Relaxed structures: I41/a SrAu2O4(100) on P63mc ZnO(10-10)

1 cell of SrAu2O4(100) on 4 of ZnO(10-10), with [010] along [1-210]; the film is strained by +4.7% and +2.0% in the plane and −3.1% along its normal. The learned potential PET-MAD placed the film on the substrate, for up to three pairs of terminations. DFT then relaxed up to 6 Å on each side of the interface, with the rest of the substrate held and the rest of the film rigid, and the same atoms of each slab alone.

The interface (24 Au, 112 O, 12 Sr and 64 Zn atoms), relaxed in r2SCAN+rVV10:
212
Lattice="6.4641 0 0 0 10.4037 0 0 0 53.76" pbc="T T F"
O 1.613 3.217 7.039
O 4.845 3.217 7.039
O 1.613 8.418 7.039
O 4.845 8.418 7.039
Zn 1.609 5.027 7.363
Zn 4.841 5.027 7.363
Zn 1.609 10.229 7.363
Zn 4.841 10.229 7.363
Zn 3.229 2.608 7.841
Zn 6.461 2.608 7.841
Zn 3.229 7.809 7.841
Zn 6.461 7.809 7.841
O 3.225 0.644 7.967
O 6.457 0.644 7.967
O 3.225 5.846 7.967
O 6.457 5.846 7.967
O 3.231 3.235 9.797
O 6.463 3.235 9.797
O 3.231 8.436 9.797
O 6.463 8.436 9.797
Zn 3.231 5.194 9.87
Zn 6.463 5.194 9.87
Zn 3.231 10.396 9.87
Zn 6.463 10.396 9.87
O 1.615 0.644 10.746
O 4.847 0.644 10.746
Zn 1.615 2.624 10.715
Zn 4.847 2.624 10.715
O 1.615 5.846 10.746
O 4.847 5.846 10.746
Zn 1.615 7.826 10.715
Zn 4.847 7.826 10.715
Zn 1.616 0.002 12.6
Zn 4.848 0.002 12.6
O 1.616 3.228 12.6
O 4.848 3.228 12.6
Zn 1.616 5.204 12.6
Zn 4.848 5.204 12.6
O 1.616 8.43 12.6
O 4.848 8.43 12.6
O 0 0.627 13.533
O 3.232 0.627 13.533
Zn 0 2.603 13.533
Zn 3.232 2.603 13.533
O 0 5.829 13.533
O 3.232 5.829 13.533
Zn 0 7.805 13.533
Zn 3.232 7.805 13.533
Zn 0 0.002 15.399
Zn 3.232 0.002 15.399
O 0 3.228 15.399
O 3.232 3.228 15.399
Zn 0 5.204 15.399
Zn 3.232 5.204 15.399
O 0 8.43 15.399
O 3.232 8.43 15.399
O 1.616 0.627 16.332
O 4.848 0.627 16.332
Zn 1.616 2.603 16.332
Zn 4.848 2.603 16.332
O 1.616 5.829 16.332
O 4.848 5.829 16.332
Zn 1.616 7.805 16.332
Zn 4.848 7.805 16.332
Zn 1.616 0.002 18.198
Zn 4.848 0.002 18.198
O 1.616 3.228 18.198
O 4.848 3.228 18.198
Zn 1.616 5.204 18.198
Zn 4.848 5.204 18.198
O 1.616 8.43 18.198
O 4.848 8.43 18.198
O 0 0.627 19.131
O 3.232 0.627 19.131
Zn 0 2.603 19.131
Zn 3.232 2.603 19.131
O 0 5.829 19.131
O 3.232 5.829 19.131
Zn 0 7.805 19.131
Zn 3.232 7.805 19.131
Zn 0 0.002 20.997
Zn 3.232 0.002 20.997
O 0 3.228 20.997
O 3.232 3.228 20.997
Zn 0 5.204 20.997
Zn 3.232 5.204 20.997
O 0 8.43 20.997
O 3.232 8.43 20.997
O 1.616 0.627 21.93
O 4.848 0.627 21.93
Zn 1.616 2.603 21.93
Zn 4.848 2.603 21.93
O 1.616 5.829 21.93
O 4.848 5.829 21.93
Zn 1.616 7.805 21.93
Zn 4.848 7.805 21.93
O 4.817 3.319 23.733
Zn 1.56 0.019 23.812
O 1.53 3.243 23.757
Zn 1.626 5.208 23.789
Zn 4.965 5.293 23.817
O 4.896 8.393 23.833
O 1.599 8.451 23.788
Zn 4.875 10.368 23.797
Zn 3.2 2.582 24.531
O 3.249 5.91 24.626
O 3.232 0.631 24.652
Zn 6.379 2.591 24.661
Zn 3.208 7.875 24.721
O 6.436 0.63 24.782
Zn 0.065 7.815 24.828
O 0.116 5.827 24.867
O 3.068 3.276 26.332
Zn 3.548 5.097 26.34
O 6.152 3.159 26.499
Zn 3.217 0.199 26.566
O 3.188 8.599 26.574
O 0.055 8.617 26.654
Zn 6.375 0.227 26.785
Zn 0.068 5.097 26.789
O 4.925 6.03 27.16
Zn 4.843 7.883 27.181
Zn 1.462 2.685 27.319
Zn 4.565 2.592 27.485
O 1.633 0.814 27.56
O 4.719 0.672 27.69
Zn 1.655 8.532 27.789
O 1.129 4.31 28.345
O 1.94 6.817 28.836
Au 2.858 5.045 29.014
O 3.779 3.246 29.143
O 1.413 9.283 29.567
O 4.552 5.811 29.774
Sr 2.871 0.935 30.033
Sr 5.941 3.845 30.384
Au 1.086 7.575 30.476
Au 4.344 7.577 30.566
O 4.171 9.453 31.246
O 0.834 5.778 31.399
O 4.988 1.622 31.57
O 1.73 3.199 31.612
Au 5.929 10.252 31.785
Au 2.616 4.976 31.895
O 0.327 8.449 32.108
O 3.494 6.791 32.208
O 1.238 0.653 32.29
O 4.414 4.197 32.411
Au 1.018 2.382 33.296
Au 4.248 2.403 33.294
Sr 2.595 8.982 33.306
Sr 5.85 6.325 33.379
O 4.048 0.621 34.225
O 0.813 4.155 34.252
O 1.619 6.769 34.576
O 4.845 8.421 34.571
Au 2.57 4.993 34.789
Au 5.799 10.197 34.791
O 0.286 1.569 35.003
O 3.523 3.217 35.008
O 4.345 5.808 35.358
O 1.111 9.383 35.358
Sr 2.568 1.12 36.288
Sr 5.798 3.667 36.285
Au 0.952 7.594 36.286
Au 4.181 7.597 36.285
O 0.791 5.808 37.217
O 4.024 9.384 37.213
O 4.851 1.567 37.569
O 1.613 3.219 37.564
Au 2.567 4.995 37.785
Au 5.802 10.194 37.783
O 3.518 6.771 37.996
O 0.291 8.419 38.001
O 1.113 0.606 38.351
O 4.343 4.181 38.351
Au 0.95 2.395 39.278
Au 4.184 2.392 39.279
Sr 5.8 6.322 39.281
Sr 2.566 8.869 39.279
O 4.024 0.606 40.21
O 0.792 4.183 40.206
O 1.619 6.769 40.563
O 4.845 8.421 40.557
Au 2.57 4.993 40.776
Au 5.799 10.197 40.778
O 0.286 1.569 40.99
O 3.523 3.217 40.994
O 4.345 5.808 41.344
O 1.111 9.383 41.344
Sr 2.511 1.146 42.242
Sr 5.756 3.697 42.291
Au 0.902 7.589 42.266
Au 4.134 7.592 42.262
O 0.614 5.836 43.202
O 3.994 9.39 43.153
O 4.851 1.542 43.469
O 1.515 3.21 43.521
Au 5.796 10.167 43.728
Au 2.37 5.014 43.772
O 3.35 6.799 43.965
O 0.26 8.389 43.996
O 1.095 0.555 44.317
O 4.124 4.227 44.309
Au 3.988 2.418 45.144
Au 0.746 2.378 45.205
Sr 5.542 6.205 45.246
Sr 2.607 9.033 45.169
O 0.29 4.172 45.805
O 3.72 0.731 46.139
O 4.683 8.383 46.398
Au 5.417 10.196 46.578
O 0.031 1.42 46.797

The strained slab of I41/a SrAu2O4(100) alone (24 Au, 48 O and 12 Sr atoms), relaxed in r2SCAN+rVV10:
84
Lattice="6.4641 0 0 0 10.4037 0 0 0 32" pbc="T T F"
O 1.839 6.629 6.976
Au 2.97 5.031 7.226
O 3.701 3.211 7.422
O 4.687 5.908 7.699
O 1.656 9.375 7.972
Sr 2.852 1.051 8.562
Sr 5.785 3.815 8.64
Au 1.181 7.602 8.567
Au 4.417 7.629 8.65
O 0.827 5.785 9.469
O 4.248 9.441 9.482
O 5.031 1.612 9.825
O 1.664 3.209 9.807
Au 5.997 10.231 10.018
Au 2.593 4.99 10.056
O 0.411 8.432 10.249
O 3.538 6.756 10.337
O 1.287 0.653 10.575
O 4.392 4.21 10.63
Au 1.018 2.402 11.523
Au 4.257 2.412 11.526
Sr 5.866 6.358 11.543
Sr 2.624 8.921 11.499
O 4.062 0.631 12.442
O 0.814 4.185 12.453
O 1.633 6.78 12.791
O 4.858 8.432 12.786
Au 2.583 5.003 13.004
Au 5.812 10.208 13.006
O 0.3 1.58 13.218
O 3.536 3.228 13.222
O 4.359 5.819 13.572
O 1.124 9.393 13.573
Sr 2.582 1.131 14.502
Sr 5.811 3.678 14.5
Au 0.965 7.605 14.501
Au 4.195 7.608 14.499
O 0.805 5.819 15.432
O 4.037 9.395 15.427
O 4.865 1.578 15.784
O 1.627 3.23 15.779
Au 2.58 5.006 15.999
Au 5.815 10.205 15.997
O 3.532 6.782 16.211
O 0.304 8.43 16.215
O 1.127 0.617 16.566
O 4.356 4.191 16.566
Au 0.963 2.406 17.492
Au 4.197 2.403 17.494
Sr 5.813 6.333 17.495
Sr 2.579 8.88 17.493
O 4.037 0.617 18.425
O 0.805 4.193 18.42
O 1.633 6.78 18.777
O 4.858 8.432 18.772
Au 2.583 5.003 18.99
Au 5.812 10.208 18.992
O 0.3 1.58 19.204
O 3.536 3.228 19.209
O 4.359 5.819 19.559
O 1.124 9.393 19.559
Sr 2.524 1.157 20.457
Sr 5.769 3.708 20.505
Au 0.915 7.6 20.481
Au 4.147 7.603 20.477
O 0.627 5.847 21.416
O 4.007 9.401 21.368
O 4.864 1.553 21.684
O 1.528 3.22 21.735
Au 5.809 10.178 21.943
Au 2.383 5.025 21.987
O 3.363 6.81 22.179
O 0.273 8.399 22.21
O 1.108 0.566 22.532
O 4.137 4.237 22.524
Au 0.76 2.389 23.42
Au 4.002 2.429 23.358
Sr 2.62 9.043 23.384
Sr 5.555 6.216 23.46
O 0.304 4.183 24.02
O 3.733 0.741 24.353
O 4.696 8.394 24.612
Au 5.43 10.207 24.793
O 0.044 1.431 25.011
